Relaxed structures: Al0.25Ga0.75N/In0.0625Al0.9375N on GaN(0001)

Each layer is strained to the substrate's lattice, and an alloy is one quasirandom cell.

A superlattice of the two layers (Al28Ga18In2N48), relaxed in r2SCAN:
96
Lattice="6.364 0 0 -3.182 5.5114 0 0 0 30.2744" pbc="T T T"
N 3.182 3.678 0.624
N 1.566 0.93 0.683
N 4.797 0.93 0.679
N -0.001 3.65 0.674
Al -0.002 1.841 1.257
Ga 3.183 1.843 1.278
Ga -1.593 4.589 1.291
Ga 1.592 4.591 1.287
N 3.184 1.844 3.221
N -0.003 1.879 3.174
N 1.561 4.573 3.242
N -1.562 4.571 3.25
Ga 1.583 0.926 3.818
Ga 4.78 0.923 3.827
Al 0.003 3.668 3.818
Ga 3.179 3.676 3.854
N 0.038 3.692 5.718
N 1.625 0.942 5.774
N 4.741 0.901 5.793
N 3.148 3.654 5.814
Ga 0 1.844 6.361
Al 3.185 1.835 6.368
Ga -1.58 4.592 6.36
Al 1.585 4.593 6.356
N 0 1.84 8.308
N 3.183 1.832 8.268
N -1.583 4.595 8.315
N 1.583 4.595 8.258
Ga 1.592 0.924 8.927
Ga 4.773 0.916 8.917
Ga 0.007 3.674 8.929
Ga 3.176 3.673 8.894
N 3.179 3.676 10.847
N 1.553 0.94 10.893
N 4.811 0.937 10.887
N 0.003 3.632 10.888
Al 0 1.84 11.5
Ga 3.183 1.842 11.471
Ga -1.594 4.589 11.477
Ga 1.593 4.59 11.483
N 3.182 1.85 13.416
N -0.001 1.879 13.422
N -1.566 4.567 13.433
N 1.566 4.568 13.437
Ga 1.604 0.909 14.024
Ga 4.759 0.91 14.027
Al -0.001 3.692 14.024
Ga 3.182 3.677 14.069
N 0 3.823 15.911
N 1.719 0.846 15.97
N 4.645 0.846 15.972
N 3.182 3.674 16.057
In 0 1.847 16.598
Al 3.182 1.824 16.601
Al -1.573 4.596 16.588
Al 1.572 4.596 16.588
N 3.182 1.829 18.513
N -1.582 4.592 18.505
N 1.581 4.592 18.505
N 0 1.836 18.722
Al 1.607 0.906 19.136
Al 4.756 0.906 19.135
Al 0 3.69 19.14
Al 3.182 3.673 19.071
N 1.603 0.909 21.021
N 4.761 0.909 21.021
N 0 3.687 21.024
N 3.182 3.674 20.969
Al 0 1.835 21.56
Al 3.182 1.845 21.568
Al -1.6 4.586 21.57
Al 1.599 4.586 21.57
N 3.182 1.852 23.448
N -1.605 4.584 23.449
N 1.605 4.584 23.449
N 0 1.836 23.475
Al 1.611 0.906 24.004
Al 4.752 0.906 24.005
Al 0 3.696 24.004
Al 3.182 3.673 24.049
N 1.72 0.844 25.879
N 4.643 0.844 25.88
N 0 3.823 25.879
N 3.182 3.673 25.964
In 0 1.836 26.525
Al 3.181 1.821 26.525
Al -1.578 4.6 26.523
Al 1.577 4.6 26.523
N 3.181 1.83 28.443
N -1.586 4.597 28.439
N 1.585 4.597 28.439
N 0 1.837 28.642
Al 3.182 3.676 29
Al 1.603 0.91 29.068
Al 4.76 0.91 29.067
Al -0.001 3.691 29.064

A superlattice of the two layers (Al30Ga17InN48), relaxed in r2SCAN:
96
Lattice="6.364 0 0 -3.182 5.5114 0 0 0 30.2744" pbc="T T T"
N 3.184 1.843 0.637
N -0.003 1.877 0.645
N -1.563 4.57 0.664
N 1.561 4.572 0.656
Ga 1.59 0.922 1.266
Ga 4.772 0.918 1.275
Al 0.003 3.674 1.261
Ga 3.178 3.674 1.288
N 1.628 0.94 3.227
N 4.738 0.899 3.248
N 0.037 3.695 3.169
N 3.148 3.654 3.258
Ga 0 1.844 3.813
Al 3.185 1.837 3.827
Ga -1.582 4.59 3.816
Al 1.586 4.592 3.814
N 3.183 1.834 5.733
N 1.586 4.593 5.722
N 0.001 1.84 5.77
N -1.585 4.593 5.779
Ga 1.593 0.923 6.394
Ga 4.773 0.915 6.384
Ga 0.007 3.674 6.397
Ga 3.176 3.673 6.374
N 3.18 3.676 8.338
N 1.555 0.939 8.368
N 4.81 0.936 8.359
N 0.003 3.634 8.363
Al -0.001 1.839 8.969
Ga 3.184 1.836 8.96
Ga -1.589 4.591 8.969
Ga 1.589 4.593 8.971
N 3.185 1.839 10.916
N -0.004 1.877 10.885
N -1.559 4.572 10.942
N 1.558 4.575 10.936
Ga 1.586 0.923 11.526
Ga 4.777 0.92 11.538
Al 0.003 3.669 11.524
Ga 3.179 3.675 11.547
N 0.038 3.692 13.43
N 1.625 0.941 13.489
N 4.74 0.9 13.511
N 3.147 3.654 13.518
Ga 0 1.844 14.084
Al 3.184 1.837 14.088
Ga -1.582 4.59 14.078
Al 1.586 4.591 14.079
N 0.001 1.84 16.047
N 3.182 1.834 15.993
N -1.586 4.592 16.043
N 1.585 4.591 15.987
Al 1.595 0.922 16.585
Al 4.769 0.915 16.574
Al 0.005 3.676 16.591
Al 3.177 3.672 16.563
N 1.591 0.921 18.482
N 4.773 0.917 18.475
N 0.003 3.673 18.486
N 3.179 3.673 18.456
Al 3.182 1.843 19.036
Al -1.598 4.589 19.033
Al 1.597 4.59 19.039
Al -0.001 1.836 19.056
N 3.183 1.848 20.927
N -1.602 4.587 20.925
N 1.601 4.588 20.929
N -0.001 1.836 20.969
Al 1.613 0.905 21.495
Al 4.751 0.906 21.498
Al -0.001 3.699 21.495
Al 3.182 3.674 21.526
N 1.719 0.844 23.377
N 4.644 0.845 23.379
N -0.001 3.822 23.377
N 3.182 3.674 23.452
In 0 1.837 24.035
Al 3.181 1.824 24.025
Al -1.58 4.599 24.023
Al 1.579 4.599 24.023
N -1.588 4.595 25.947
N 1.587 4.594 25.947
N 3.181 1.833 25.951
N 0 1.837 26.165
Al 3.182 3.676 26.527
Al 1.607 0.907 26.584
Al 4.756 0.907 26.582
Al -0.001 3.695 26.58
N 3.182 3.677 28.439
N 1.602 0.909 28.476
N 4.76 0.909 28.472
N -0.001 3.692 28.469
Al -0.002 1.84 29.006
Al 3.182 1.84 29.026
Al -1.592 4.59 29.041
Al 1.591 4.591 29.036
